Relaxed structures from a DFT study of InMe3 adsorbed on bare rutile SnO2(110)

They can include metastable forms and reference structures, such as a clean host or a free molecule. Learned potentials proposed many of the starting structures, and made any amorphous part.

A slab (C3H9InO96Sn48), relaxed in r2SCAN+rVV10 with the first 72 atoms held:
157
Lattice="11.7086 0 0 4.0184 10.9974 0 0 0 34" pbc="T T F"
O 7.163 0.916 5
O 9.784 2.749 5
O 12.405 4.582 5
O 3.318 6.415 5
O 5.939 8.248 5
O 8.56 10.081 5
Sn 5.852 0 6.164
Sn 8.473 1.833 6.164
Sn 11.095 3.666 6.164
Sn 13.716 5.498 6.164
Sn 4.628 7.331 6.164
Sn 7.25 9.164 6.164
O 9.682 0.104 6.285
O 4.644 1.728 6.286
O 12.303 1.937 6.285
O 7.265 3.561 6.286
O 3.216 3.77 6.285
O 9.886 5.394 6.286
O 5.837 5.603 6.285
O 12.507 7.226 6.286
O 8.458 7.436 6.285
O 3.42 9.059 6.286
O 11.079 9.269 6.285
O 6.041 10.892 6.286
Sn 11.706 0 6.57
Sn 2.619 1.833 6.57
Sn 5.24 3.666 6.57
Sn 7.861 5.498 6.57
Sn 10.482 7.331 6.57
Sn 13.104 9.164 6.57
O 7.163 0.916 7.616
O 9.784 2.749 7.616
O 12.405 4.582 7.616
O 3.318 6.415 7.616
O 5.939 8.248 7.616
O 8.56 10.08 7.616
O 11.706 0 8.556
O 2.619 1.833 8.556
O 5.24 3.666 8.556
O 7.861 5.499 8.556
O 10.482 7.332 8.556
O 13.103 9.165 8.556
Sn 7.163 0.916 9.634
Sn 9.784 2.749 9.634
Sn 12.405 4.582 9.634
Sn 3.317 6.415 9.634
Sn 5.939 8.248 9.634
Sn 8.56 10.081 9.634
O 9.226 0.756 9.745
O 5.099 1.077 9.744
O 11.848 2.589 9.745
O 7.72 2.91 9.744
O 2.76 4.421 9.745
O 10.341 4.743 9.744
O 5.381 6.254 9.745
O 12.962 6.576 9.744
O 8.002 8.087 9.745
O 3.875 8.409 9.744
O 10.623 9.92 9.745
O 6.496 10.242 9.744
Sn 1.308 0.916 9.898
Sn 3.929 2.749 9.898
Sn 6.551 4.582 9.898
Sn 9.172 6.415 9.898
Sn 11.793 8.248 9.898
Sn 14.414 10.081 9.898
O 11.706 0 11.166
O 2.619 1.833 11.166
O 5.24 3.666 11.166
O 7.861 5.498 11.166
O 10.482 7.331 11.166
O 13.104 9.164 11.166
O 7.162 0.919 11.709
O 9.812 2.775 11.726
O 3.29 6.386 11.725
O 5.947 8.24 11.709
O 8.564 10.071 11.717
O 12.401 4.587 11.763
Sn 4.617 7.324 12.949
Sn 5.854 0 12.978
Sn 8.484 1.839 12.953
Sn 7.248 9.162 12.982
O 9.645 0.162 13.133
O 4.686 1.668 13.124
O 7.303 3.508 13.134
Sn 11.12 3.679 13.075
Sn 13.692 5.482 13.079
O 5.801 5.657 13.14
O 3.458 9.003 13.12
O 11.042 9.329 13.127
O 6.082 10.829 13.126
O 12.27 1.984 13.168
Sn 5.238 3.662 13.236
O 3.178 3.816 13.165
O 9.915 5.347 13.181
Sn 7.856 5.495 13.23
O 12.545 7.179 13.153
Sn 10.49 7.336 13.226
O 8.416 7.488 13.153
Sn 13.108 9.168 13.25
Sn 4.018 10.991 13.248
Sn 2.621 1.826 13.254
O 7.161 0.917 14.311
O 9.745 2.742 14.309
O 3.355 6.439 14.311
O 5.934 8.246 14.313
O 8.56 10.079 14.326
O 12.393 4.591 14.474
O 10.481 7.384 15.238
O 2.666 1.768 15.268
O 5.274 3.629 15.252
O 7.819 5.513 15.272
O 13.1 9.199 15.268
O 4.039 10.929 15.265
Sn 7.155 0.897 16.289
Sn 9.772 2.719 16.283
Sn 3.345 6.421 16.286
Sn 5.938 8.265 16.291
Sn 8.559 10.082 16.305
O 11.759 2.569 16.461
O 2.831 4.497 16.479
O 13.063 6.587 16.506
O 9.163 0.79 16.585
O 5.14 1.016 16.627
O 7.74 2.847 16.583
Sn 12.425 4.566 16.619
O 10.267 4.65 16.596
O 5.391 6.317 16.614
Sn 9.195 6.426 16.558
O 7.968 8.127 16.591
O 3.933 8.352 16.625
O 10.576 9.951 16.613
O 6.548 10.184 16.642
Sn 1.291 0.927 16.694
Sn 3.928 2.761 16.707
Sn 6.534 4.557 16.66
Sn 11.828 8.23 16.708
Sn 14.415 10.077 16.722
O 10.488 7.241 17.841
O 11.702 0.007 17.889
O 2.575 1.894 17.87
O 5.28 3.653 17.89
O 7.898 5.498 17.89
O 13.09 9.183 17.902
C 12.434 4.598 18.774
H 10.065 2.348 18.902
H 11.999 3.672 19.147
H 1.753 4.664 19.126
H 11.876 5.484 19.084
H 8.295 2.295 19.171
C 9.236 2.727 19.51
In 9.053 4.866 19.563
H 9.73 7.344 20.207
H 9.441 2.373 20.521
C 9.209 6.592 20.796
H 8.202 6.935 21.034
H 9.753 6.377 21.713

A slab (C3H9InO96Sn48), relaxed in r2SCAN+rVV10 with the first 72 atoms held:
157
Lattice="11.7086 0 0 4.0184 10.9974 0 0 0 34" pbc="T T F"
O 7.163 0.916 5
O 9.784 2.749 5
O 12.405 4.582 5
O 3.318 6.415 5
O 5.939 8.248 5
O 8.56 10.081 5
Sn 5.852 0 6.164
Sn 8.473 1.833 6.164
Sn 11.095 3.666 6.164
Sn 13.716 5.498 6.164
Sn 4.628 7.331 6.164
Sn 7.25 9.164 6.164
O 9.682 0.104 6.285
O 4.644 1.728 6.286
O 12.303 1.937 6.285
O 7.265 3.561 6.286
O 3.216 3.77 6.285
O 9.886 5.394 6.286
O 5.837 5.603 6.285
O 12.507 7.226 6.286
O 8.458 7.436 6.285
O 3.42 9.059 6.286
O 11.079 9.269 6.285
O 6.041 10.892 6.286
Sn 11.706 0 6.57
Sn 2.619 1.833 6.57
Sn 5.24 3.666 6.57
Sn 7.861 5.498 6.57
Sn 10.482 7.331 6.57
Sn 13.104 9.164 6.57
O 7.163 0.916 7.616
O 9.784 2.749 7.616
O 12.405 4.582 7.616
O 3.318 6.415 7.616
O 5.939 8.248 7.616
O 8.56 10.08 7.616
O 11.706 0 8.556
O 2.619 1.833 8.556
O 5.24 3.666 8.556
O 7.861 5.499 8.556
O 10.482 7.332 8.556
O 13.103 9.165 8.556
Sn 7.163 0.916 9.634
Sn 9.784 2.749 9.634
Sn 12.405 4.582 9.634
Sn 3.317 6.415 9.634
Sn 5.939 8.248 9.634
Sn 8.56 10.081 9.634
O 9.226 0.756 9.745
O 5.099 1.077 9.744
O 11.848 2.589 9.745
O 7.72 2.91 9.744
O 2.76 4.421 9.745
O 10.341 4.743 9.744
O 5.381 6.254 9.745
O 12.962 6.576 9.744
O 8.002 8.087 9.745
O 3.875 8.409 9.744
O 10.623 9.92 9.745
O 6.496 10.242 9.744
Sn 1.308 0.916 9.898
Sn 3.929 2.749 9.898
Sn 6.551 4.582 9.898
Sn 9.172 6.415 9.898
Sn 11.793 8.248 9.898
Sn 14.414 10.081 9.898
O 11.706 0 11.166
O 2.619 1.833 11.166
O 5.24 3.666 11.166
O 7.861 5.498 11.166
O 10.482 7.331 11.166
O 13.104 9.164 11.166
O 7.162 0.919 11.708
O 9.812 2.775 11.726
O 3.29 6.386 11.726
O 5.947 8.24 11.709
O 8.564 10.071 11.716
O 12.401 4.586 11.763
Sn 4.617 7.324 12.949
Sn 5.854 0 12.977
Sn 8.484 1.839 12.953
Sn 7.248 9.162 12.982
O 9.645 0.162 13.134
O 4.686 1.668 13.123
O 7.303 3.508 13.134
Sn 11.12 3.679 13.075
Sn 13.692 5.482 13.08
O 5.801 5.657 13.14
O 3.458 9.002 13.119
O 11.042 9.329 13.127
O 6.082 10.829 13.125
O 12.27 1.983 13.168
Sn 5.238 3.662 13.236
O 3.178 3.816 13.165
O 9.915 5.347 13.181
Sn 7.856 5.495 13.23
O 12.545 7.179 13.153
Sn 10.49 7.336 13.226
O 8.416 7.488 13.154
Sn 13.108 9.168 13.249
Sn 4.018 10.991 13.248
Sn 2.621 1.826 13.254
O 7.161 0.917 14.31
O 9.745 2.744 14.309
O 3.355 6.439 14.311
O 5.934 8.246 14.313
O 8.56 10.079 14.326
O 12.393 4.592 14.475
O 10.481 7.383 15.238
O 2.667 1.768 15.268
O 5.274 3.629 15.252
O 7.82 5.513 15.273
O 13.1 9.198 15.268
O 4.04 10.928 15.264
Sn 7.155 0.896 16.289
Sn 9.772 2.718 16.284
Sn 3.345 6.42 16.287
Sn 5.938 8.265 16.291
Sn 8.559 10.082 16.305
O 11.76 2.569 16.458
O 2.831 4.497 16.479
O 13.063 6.586 16.508
O 9.163 0.789 16.582
O 5.14 1.016 16.627
O 7.74 2.846 16.583
O 10.266 4.649 16.603
Sn 12.425 4.565 16.62
O 5.392 6.317 16.614
Sn 9.195 6.426 16.558
O 7.968 8.127 16.591
O 3.934 8.351 16.626
O 10.576 9.951 16.612
O 6.548 10.183 16.642
Sn 1.292 0.926 16.693
Sn 3.928 2.761 16.707
Sn 6.534 4.557 16.66
Sn 11.829 8.23 16.708
Sn 14.415 10.076 16.722
O 10.489 7.242 17.84
O 11.701 0.009 17.888
O 2.575 1.894 17.87
O 5.28 3.652 17.89
O 7.899 5.496 17.89
O 13.09 9.183 17.902
C 12.432 4.593 18.774
H 10.057 2.309 18.89
H 11.983 3.672 19.144
H 1.751 4.644 19.129
H 11.884 5.485 19.087
H 8.289 2.275 19.168
C 9.234 2.703 19.498
In 9.068 4.845 19.546
H 9.746 7.321 20.2
H 9.443 2.356 20.511
C 9.248 6.558 20.794
H 8.246 6.891 21.065
H 9.819 6.336 21.692

A slab (C3H9InO96Sn48), relaxed in r2SCAN+rVV10 with the first 72 atoms held:
157
Lattice="11.7086 0 0 4.0184 10.9974 0 0 0 34" pbc="T T F"
O 7.163 0.916 5
O 9.784 2.749 5
O 12.405 4.582 5
O 3.318 6.415 5
O 5.939 8.248 5
O 8.56 10.081 5
Sn 5.852 0 6.164
Sn 8.473 1.833 6.164
Sn 11.095 3.666 6.164
Sn 13.716 5.498 6.164
Sn 4.628 7.331 6.164
Sn 7.25 9.164 6.164
O 9.682 0.104 6.285
O 4.644 1.728 6.286
O 12.303 1.937 6.285
O 7.265 3.561 6.286
O 3.216 3.77 6.285
O 9.886 5.394 6.286
O 5.837 5.603 6.285
O 12.507 7.226 6.286
O 8.458 7.436 6.285
O 3.42 9.059 6.286
O 11.079 9.269 6.285
O 6.041 10.892 6.286
Sn 11.706 0 6.57
Sn 2.619 1.833 6.57
Sn 5.24 3.666 6.57
Sn 7.861 5.498 6.57
Sn 10.482 7.331 6.57
Sn 13.104 9.164 6.57
O 7.163 0.916 7.616
O 9.784 2.749 7.616
O 12.405 4.582 7.616
O 3.318 6.415 7.616
O 5.939 8.248 7.616
O 8.56 10.08 7.616
O 11.706 0 8.556
O 2.619 1.833 8.556
O 5.24 3.666 8.556
O 7.861 5.499 8.556
O 10.482 7.332 8.556
O 13.103 9.165 8.556
Sn 7.163 0.916 9.634
Sn 9.784 2.749 9.634
Sn 12.405 4.582 9.634
Sn 3.317 6.415 9.634
Sn 5.939 8.248 9.634
Sn 8.56 10.081 9.634
O 9.226 0.756 9.745
O 5.099 1.077 9.744
O 11.848 2.589 9.745
O 7.72 2.91 9.744
O 2.76 4.421 9.745
O 10.341 4.743 9.744
O 5.381 6.254 9.745
O 12.962 6.576 9.744
O 8.002 8.087 9.745
O 3.875 8.409 9.744
O 10.623 9.92 9.745
O 6.496 10.242 9.744
Sn 1.308 0.916 9.898
Sn 3.929 2.749 9.898
Sn 6.551 4.582 9.898
Sn 9.172 6.415 9.898
Sn 11.793 8.248 9.898
Sn 14.414 10.081 9.898
O 11.706 0 11.166
O 2.619 1.833 11.166
O 5.24 3.666 11.166
O 7.861 5.498 11.166
O 10.482 7.331 11.166
O 13.104 9.164 11.166
O 7.175 0.899 11.731
O 9.783 2.749 11.731
O 12.397 4.593 11.73
O 3.304 6.434 11.731
O 5.936 8.25 11.731
O 8.566 10.072 11.73
Sn 5.849 0.003 12.996
Sn 8.472 1.833 13.001
Sn 11.093 3.669 12.996
Sn 2.008 5.495 12.996
Sn 4.627 7.332 13.001
Sn 7.251 9.163 12.995
Sn 0.012 0.012 13.222
O 9.652 0.157 13.195
O 4.681 1.673 13.17
O 12.267 1.999 13.159
O 7.299 3.5 13.16
O 3.176 3.826 13.167
O 9.921 5.346 13.198
Sn 7.849 5.492 13.233
O 5.791 5.658 13.155
O 12.538 7.172 13.19
O 8.426 7.488 13.197
O 3.458 9.015 13.2
Sn 13.1 9.163 13.205
O 11.036 9.317 13.188
O 6.085 10.839 13.163
Sn 2.622 1.836 13.261
Sn 5.237 3.665 13.265
Sn 10.481 7.33 13.256
O 9.783 2.759 14.349
O 7.16 0.906 14.353
O 12.402 4.585 14.354
O 3.31 6.415 14.351
O 5.951 8.242 14.351
O 8.563 10.076 14.354
O 13.081 9.159 15.248
O 0.053 0.047 15.27
O 2.612 1.833 15.305
O 5.233 3.668 15.304
O 7.813 5.476 15.265
O 10.492 7.335 15.357
Sn 7.155 0.926 16.34
Sn 9.77 2.765 16.335
Sn 12.407 4.573 16.34
Sn 3.32 6.41 16.337
Sn 5.946 8.233 16.337
Sn 8.542 10.1 16.337
Sn 14.435 10.1 16.487
O 9.198 0.794 16.565
O 5.134 1.02 16.642
O 2.711 4.482 16.649
O 10.379 4.721 16.634
Sn 9.106 6.372 16.616
O 3.898 8.375 16.558
O 11.787 2.63 16.687
O 7.757 2.856 16.679
O 5.337 6.314 16.684
O 12.981 6.554 16.691
O 7.995 8.143 16.662
Sn 11.842 8.287 16.675
O 10.599 9.951 16.715
O 6.505 10.178 16.679
Sn 1.317 0.929 16.759
Sn 3.919 2.749 16.754
Sn 6.523 4.567 16.775
O 2.607 1.824 17.947
O 5.22 3.654 17.946
O 7.878 5.519 17.904
O 13.199 9.234 17.893
O 15.628 10.934 17.909
O 10.498 7.307 17.957
C 10.15 7.722 19.283
H 9.845 8.772 19.294
H 9.325 7.101 19.635
In 14.438 10.089 19.604
H 8.225 0.643 19.749
H 3.459 7.499 19.729
H 9.675 1.666 19.814
H 4.908 8.526 19.768
H 11.011 7.592 19.94
C 9.212 0.756 20.199
C 3.903 8.391 20.172
H 3.973 8.251 21.25
H 9.1 0.848 21.278

A slab (C3H9InO96Sn48), relaxed in r2SCAN+rVV10 with the first 72 atoms held:
157
Lattice="11.7086 0 0 4.0184 10.9974 0 0 0 34" pbc="T T F"
O 7.163 0.916 5
O 9.784 2.749 5
O 12.405 4.582 5
O 3.318 6.415 5
O 5.939 8.248 5
O 8.56 10.081 5
Sn 5.852 0 6.164
Sn 8.473 1.833 6.164
Sn 11.095 3.666 6.164
Sn 13.716 5.498 6.164
Sn 4.628 7.331 6.164
Sn 7.25 9.164 6.164
O 9.682 0.104 6.285
O 4.644 1.728 6.286
O 12.303 1.937 6.285
O 7.265 3.561 6.286
O 3.216 3.77 6.285
O 9.886 5.394 6.286
O 5.837 5.603 6.285
O 12.507 7.226 6.286
O 8.458 7.436 6.285
O 3.42 9.059 6.286
O 11.079 9.269 6.285
O 6.041 10.892 6.286
Sn 11.706 0 6.57
Sn 2.619 1.833 6.57
Sn 5.24 3.666 6.57
Sn 7.861 5.498 6.57
Sn 10.482 7.331 6.57
Sn 13.104 9.164 6.57
O 7.163 0.916 7.616
O 9.784 2.749 7.616
O 12.405 4.582 7.616
O 3.318 6.415 7.616
O 5.939 8.248 7.616
O 8.56 10.08 7.616
O 11.706 0 8.556
O 2.619 1.833 8.556
O 5.24 3.666 8.556
O 7.861 5.499 8.556
O 10.482 7.332 8.556
O 13.103 9.165 8.556
Sn 7.163 0.916 9.634
Sn 9.784 2.749 9.634
Sn 12.405 4.582 9.634
Sn 3.317 6.415 9.634
Sn 5.939 8.248 9.634
Sn 8.56 10.081 9.634
O 9.226 0.756 9.745
O 5.099 1.077 9.744
O 11.848 2.589 9.745
O 7.72 2.91 9.744
O 2.76 4.421 9.745
O 10.341 4.743 9.744
O 5.381 6.254 9.745
O 12.962 6.576 9.744
O 8.002 8.087 9.745
O 3.875 8.409 9.744
O 10.623 9.92 9.745
O 6.496 10.242 9.744
Sn 1.308 0.916 9.898
Sn 3.929 2.749 9.898
Sn 6.551 4.582 9.898
Sn 9.172 6.415 9.898
Sn 11.793 8.248 9.898
Sn 14.414 10.081 9.898
O 11.706 0 11.166
O 2.619 1.833 11.166
O 5.24 3.666 11.166
O 7.861 5.498 11.166
O 10.482 7.331 11.166
O 13.104 9.164 11.166
O 7.16 0.918 11.708
O 9.792 2.742 11.716
O 12.409 4.572 11.709
O 3.353 6.431 11.726
O 8.526 10.063 11.726
O 5.936 8.253 11.763
Sn 2.017 5.506 12.949
Sn 8.472 1.831 12.977
Sn 11.097 3.666 12.982
Sn 9.861 10.989 12.953
O 9.637 0.16 13.127
O 4.679 1.674 13.134
O 7.306 3.5 13.124
O 3.177 3.822 13.14
O 9.931 5.333 13.126
O 12.547 7.171 13.119
Sn 4.652 7.348 13.079
Sn 7.228 9.145 13.075
O 11.037 9.323 13.134
Sn 2.624 1.836 13.23
O 12.268 1.994 13.153
Sn 5.244 3.667 13.236
O 5.806 5.654 13.165
Sn 10.487 7.328 13.248
O 8.426 7.483 13.168
O 3.451 9.007 13.153
Sn 13.098 9.162 13.249
O 6.075 10.85 13.181
Sn 15.718 10.992 13.226
Sn 7.866 5.494 13.254
O 7.162 0.918 14.31
O 9.785 2.749 14.326
O 12.408 4.586 14.314
O 3.283 6.388 14.311
O 8.578 10.116 14.31
O 5.933 8.263 14.475
O 11.659 0.019 15.238
O 2.619 1.876 15.273
O 5.262 3.622 15.253
O 7.905 5.432 15.268
O 10.539 7.286 15.264
O 13.073 9.18 15.268
Sn 7.184 0.917 16.288
Sn 9.782 2.75 16.305
Sn 12.389 4.589 16.291
Sn 3.302 6.391 16.287
Sn 8.593 10.082 16.285
O 5.286 6.214 16.479
O 8.051 8.163 16.457
O 3.83 8.318 16.507
O 9.213 0.811 16.612
Sn 1.289 0.899 16.56
O 5.152 1.036 16.583
O 11.822 2.635 16.592
O 7.763 2.85 16.627
O 2.697 4.433 16.615
O 10.377 4.674 16.641
O 12.995 6.501 16.626
Sn 5.947 8.223 16.619
O 10.614 9.991 16.581
O 6.61 10.28 16.606
Sn 3.958 2.757 16.66
Sn 6.54 4.588 16.707
Sn 9.167 6.435 16.693
Sn 11.796 8.246 16.721
Sn 14.418 10.041 16.707
O 4.097 10.96 17.84
O 2.609 1.796 17.891
O 5.239 3.625 17.89
O 7.819 5.562 17.87
O 10.475 7.341 17.888
O 13.09 9.184 17.902
C 5.92 8.227 18.774
H 8.901 9.675 18.884
H 5.534 7.273 19.13
H 6.938 8.347 19.142
H 5.259 9.039 19.087
H 5.51 0.329 19.177
In 2.827 0.467 19.541
C 8.803 10.579 19.495
H 0.268 0.648 20.201
H 9.051 10.26 20.509
C 1.154 0.878 20.788
H 1.169 1.937 21.045
H 1.18 0.278 21.695

A slab (C3H9InO96Sn48), relaxed in r2SCAN+rVV10 with the first 72 atoms held:
157
Lattice="11.7086 0 0 4.0184 10.9974 0 0 0 34" pbc="T T F"
O 7.163 0.916 5
O 9.784 2.749 5
O 12.405 4.582 5
O 3.318 6.415 5
O 5.939 8.248 5
O 8.56 10.081 5
Sn 5.852 0 6.164
Sn 8.473 1.833 6.164
Sn 11.095 3.666 6.164
Sn 13.716 5.498 6.164
Sn 4.628 7.331 6.164
Sn 7.25 9.164 6.164
O 9.682 0.104 6.285
O 4.644 1.728 6.286
O 12.303 1.937 6.285
O 7.265 3.561 6.286
O 3.216 3.77 6.285
O 9.886 5.394 6.286
O 5.837 5.603 6.285
O 12.507 7.226 6.286
O 8.458 7.436 6.285
O 3.42 9.059 6.286
O 11.079 9.269 6.285
O 6.041 10.892 6.286
Sn 11.706 0 6.57
Sn 2.619 1.833 6.57
Sn 5.24 3.666 6.57
Sn 7.861 5.498 6.57
Sn 10.482 7.331 6.57
Sn 13.104 9.164 6.57
O 7.163 0.916 7.616
O 9.784 2.749 7.616
O 12.405 4.582 7.616
O 3.318 6.415 7.616
O 5.939 8.248 7.616
O 8.56 10.08 7.616
O 11.706 0 8.556
O 2.619 1.833 8.556
O 5.24 3.666 8.556
O 7.861 5.499 8.556
O 10.482 7.332 8.556
O 13.103 9.165 8.556
Sn 7.163 0.916 9.634
Sn 9.784 2.749 9.634
Sn 12.405 4.582 9.634
Sn 3.317 6.415 9.634
Sn 5.939 8.248 9.634
Sn 8.56 10.081 9.634
O 9.226 0.756 9.745
O 5.099 1.077 9.744
O 11.848 2.589 9.745
O 7.72 2.91 9.744
O 2.76 4.421 9.745
O 10.341 4.743 9.744
O 5.381 6.254 9.745
O 12.962 6.576 9.744
O 8.002 8.087 9.745
O 3.875 8.409 9.744
O 10.623 9.92 9.745
O 6.496 10.242 9.744
Sn 1.308 0.916 9.898
Sn 3.929 2.749 9.898
Sn 6.551 4.582 9.898
Sn 9.172 6.415 9.898
Sn 11.793 8.248 9.898
Sn 14.414 10.081 9.898
O 11.706 0 11.166
O 2.619 1.833 11.166
O 5.24 3.666 11.166
O 7.861 5.498 11.166
O 10.482 7.331 11.166
O 13.104 9.164 11.166
O 7.165 0.916 11.708
O 9.817 2.768 11.726
O 3.28 6.401 11.726
O 5.933 8.259 11.709
O 8.551 10.089 11.716
O 12.407 4.578 11.763
Sn 4.617 7.325 12.949
Sn 5.852 0.002 12.977
Sn 8.482 1.842 12.954
Sn 7.246 9.165 12.982
O 9.645 0.159 13.133
O 4.687 1.673 13.128
O 7.306 3.508 13.135
Sn 11.115 3.686 13.075
Sn 13.691 5.483 13.08
O 5.796 5.66 13.118
O 8.412 7.498 13.125
O 3.457 9.009 13.141
O 11.037 9.33 13.122
Sn 2.625 1.839 13.226
O 12.268 1.981 13.18
Sn 5.245 3.669 13.249
O 3.184 3.824 13.152
O 9.917 5.348 13.169
Sn 7.855 5.503 13.248
O 12.537 7.177 13.166
Sn 13.098 9.164 13.237
O 6.074 10.836 13.154
Sn 15.719 10.995 13.23
Sn 10.476 7.336 13.254
O 7.162 0.914 14.31
O 9.766 2.714 14.31
O 3.352 6.442 14.311
O 5.935 8.245 14.313
O 8.558 10.082 14.326
O 12.41 4.567 14.475
O 2.665 1.816 15.237
O 5.269 3.653 15.267
O 7.803 5.546 15.264
O 10.437 7.401 15.267
O 13.08 9.21 15.253
O 4.014 10.956 15.273
Sn 7.14 0.917 16.288
Sn 9.749 2.75 16.285
Sn 3.331 6.441 16.287
Sn 5.954 8.242 16.291
Sn 8.56 10.081 16.305
O 2.804 4.514 16.508
O 10.292 4.669 16.456
O 13.057 6.618 16.478
O 9.172 0.798 16.583
Sn 1.326 0.935 16.558
O 5.11 1.023 16.611
O 11.733 2.551 16.61
O 7.728 2.841 16.579
Sn 12.395 4.609 16.62
O 5.347 6.33 16.627
O 7.965 8.157 16.643
O 3.936 8.399 16.614
O 10.579 9.981 16.628
O 6.521 10.196 16.591
Sn 3.924 2.79 16.707
Sn 6.546 4.585 16.721
Sn 9.175 6.397 16.693
Sn 11.803 8.244 16.706
Sn 14.384 10.075 16.661
O 2.537 1.871 17.84
O 11.715 0.039 17.891
O 5.253 3.647 17.901
O 7.869 5.489 17.888
O 10.524 7.269 17.869
O 13.104 9.207 17.89
C 12.424 4.607 18.774
H 9.444 3.183 18.877
H 13.081 3.793 19.087
H 11.406 4.495 19.144
H 12.817 5.559 19.128
H 8.81 1.533 19.162
In 11.496 1.385 19.529
C 9.54 2.275 19.483
H 2.342 1.17 20.203
H 9.295 2.59 20.498
C 1.448 0.983 20.795
H 5.427 10.933 21.093
H 1.432 1.618 21.678

A slab (C3H9InO96Sn48), relaxed in r2SCAN+rVV10 with the first 72 atoms held:
157
Lattice="11.7086 0 0 4.0184 10.9974 0 0 0 34" pbc="T T F"
O 7.163 0.916 5
O 9.784 2.749 5
O 12.405 4.582 5
O 3.318 6.415 5
O 5.939 8.248 5
O 8.56 10.081 5
Sn 5.852 0 6.164
Sn 8.473 1.833 6.164
Sn 11.095 3.666 6.164
Sn 13.716 5.498 6.164
Sn 4.628 7.331 6.164
Sn 7.25 9.164 6.164
O 9.682 0.104 6.285
O 4.644 1.728 6.286
O 12.303 1.937 6.285
O 7.265 3.561 6.286
O 3.216 3.77 6.285
O 9.886 5.394 6.286
O 5.837 5.603 6.285
O 12.507 7.226 6.286
O 8.458 7.436 6.285
O 3.42 9.059 6.286
O 11.079 9.269 6.285
O 6.041 10.892 6.286
Sn 11.706 0 6.57
Sn 2.619 1.833 6.57
Sn 5.24 3.666 6.57
Sn 7.861 5.498 6.57
Sn 10.482 7.331 6.57
Sn 13.104 9.164 6.57
O 7.163 0.916 7.616
O 9.784 2.749 7.616
O 12.405 4.582 7.616
O 3.318 6.415 7.616
O 5.939 8.248 7.616
O 8.56 10.08 7.616
O 11.706 0 8.556
O 2.619 1.833 8.556
O 5.24 3.666 8.556
O 7.861 5.499 8.556
O 10.482 7.332 8.556
O 13.103 9.165 8.556
Sn 7.163 0.916 9.634
Sn 9.784 2.749 9.634
Sn 12.405 4.582 9.634
Sn 3.317 6.415 9.634
Sn 5.939 8.248 9.634
Sn 8.56 10.081 9.634
O 9.226 0.756 9.745
O 5.099 1.077 9.744
O 11.848 2.589 9.745
O 7.72 2.91 9.744
O 2.76 4.421 9.745
O 10.341 4.743 9.744
O 5.381 6.254 9.745
O 12.962 6.576 9.744
O 8.002 8.087 9.745
O 3.875 8.409 9.744
O 10.623 9.92 9.745
O 6.496 10.242 9.744
Sn 1.308 0.916 9.898
Sn 3.929 2.749 9.898
Sn 6.551 4.582 9.898
Sn 9.172 6.415 9.898
Sn 11.793 8.248 9.898
Sn 14.414 10.081 9.898
O 11.706 0 11.166
O 2.619 1.833 11.166
O 5.24 3.666 11.166
O 7.861 5.498 11.166
O 10.482 7.331 11.166
O 13.104 9.164 11.166
O 7.16 0.926 11.71
O 9.778 2.757 11.717
O 12.397 4.588 11.71
O 3.35 6.432 11.723
O 8.533 10.056 11.723
O 5.942 8.243 11.757
Sn 8.471 1.832 12.981
Sn 11.096 3.667 12.981
Sn 2.014 5.505 12.952
Sn 9.861 10.993 12.952
O 9.638 0.165 13.128
O 4.679 1.672 13.123
O 12.261 1.999 13.128
O 3.174 3.826 13.12
O 12.548 7.173 13.123
Sn 4.649 7.349 13.067
Sn 7.226 9.151 13.067
O 11.041 9.327 13.12
Sn 2.617 1.835 13.245
O 7.306 3.508 13.152
Sn 5.233 3.661 13.232
O 9.921 5.337 13.152
Sn 7.862 5.498 13.247
O 5.808 5.652 13.178
Sn 10.489 7.337 13.232
O 8.422 7.48 13.178
O 3.454 9.012 13.161
Sn 13.102 9.167 13.245
O 6.074 10.844 13.16
Sn 11.704 0.004 13.251
O 7.159 0.92 14.318
O 9.782 2.751 14.324
O 12.403 4.586 14.318
O 3.291 6.388 14.304
O 8.594 10.096 14.305
O 5.939 8.247 14.458
O 5.234 3.613 15.246
O 10.534 7.32 15.245
O 11.668 0.054 15.266
O 2.603 1.881 15.261
O 7.889 5.459 15.299
O 13.063 9.196 15.261
Sn 7.167 0.925 16.299
Sn 9.792 2.738 16.299
Sn 12.395 4.581 16.299
Sn 3.3 6.4 16.278
Sn 8.58 10.092 16.278
O 5.3 6.234 16.504
O 8.05 8.156 16.505
O 3.822 8.322 16.484
O 6.595 10.261 16.485
O 9.184 0.817 16.622
O 5.154 1.036 16.599
O 11.804 2.65 16.622
O 7.767 2.879 16.622
O 2.707 4.467 16.609
Sn 6.506 4.572 16.627
O 10.354 4.688 16.621
Sn 9.197 6.454 16.626
O 12.982 6.51 16.599
Sn 5.927 8.265 16.584
O 10.599 9.985 16.61
Sn 1.325 0.906 16.696
Sn 3.916 2.74 16.713
Sn 11.807 8.257 16.713
Sn 14.418 10.061 16.695
O 2.607 1.844 17.893
O 5.263 3.648 17.867
O 7.815 5.566 17.899
O 10.492 7.302 17.867
O 13.098 9.179 17.893
O 4.048 10.951 17.865
C 5.901 8.298 18.745
H 5.436 7.378 19.109
H 6.923 8.428 19.111
H 5.299 9.15 19.062
H 9.668 7.643 19.84
H 5.286 4.466 19.862
In 7.515 6.003 19.969
C 5.843 4.893 20.694
C 9.097 7.246 20.677
H 6.207 4.089 21.334
H 5.218 5.557 21.292
H 9.757 6.65 21.308
H 8.666 8.045 21.282
